Relaxed crystal structures

Ca3(BO3)2 (R-3c), relaxed in PBE0:
{"group": "R-3c", "cell": {"a": 8.615, "c": 11.919}, "sites": [["Ca", "18e", 0.3573, 0, 0.25], ["B", "12c", 0, 0, 0.1173], ["O", "36f", 0.0126, 0.1658, 0.3848]]}

Mg3(BO3)2 (R-3c), relaxed in r2SCAN:
{"group": "R-3c", "cell": {"a": 8.016, "c": 10.941}, "sites": [["Mg", "18e", 0.3523, 0, 0.25], ["B", "12c", 0, 0, 0.1207], ["O", "36f", 0.0188, 0.1791, 0.3833]]}

Cd3(BO3)2 (R-3c), relaxed in r2SCAN:
{"group": "R-3c", "cell": {"a": 8.495, "c": 11.957}, "sites": [["Cd", "18e", 0.3534, 0, 0.25], ["B", "12c", 0, 0, 0.1199], ["O", "36f", 0.0148, 0.169, 0.3838]]}

Zn3(BO3)2 (R-3c), relaxed in r2SCAN:
{"group": "R-3c", "cell": {"a": 7.831, "c": 14.244}, "sites": [["Zn", "18e", 0.3196, 0, 0.25], ["B", "12c", 0, 0, 0.1565], ["O", "36f", 0.1006, 0.8981, 0.1571]]}

Be3(BO3)2 (R-3c), relaxed in r2SCAN:
{"group": "R-3c", "cell": {"a": 6.964, "c": 12.94}, "sites": [["Be", "18e", 0.3357, 0, 0.25], ["B", "12c", 0, 0, 0.1608], ["O", "36f", 0.1128, 0.886, 0.1627]]}
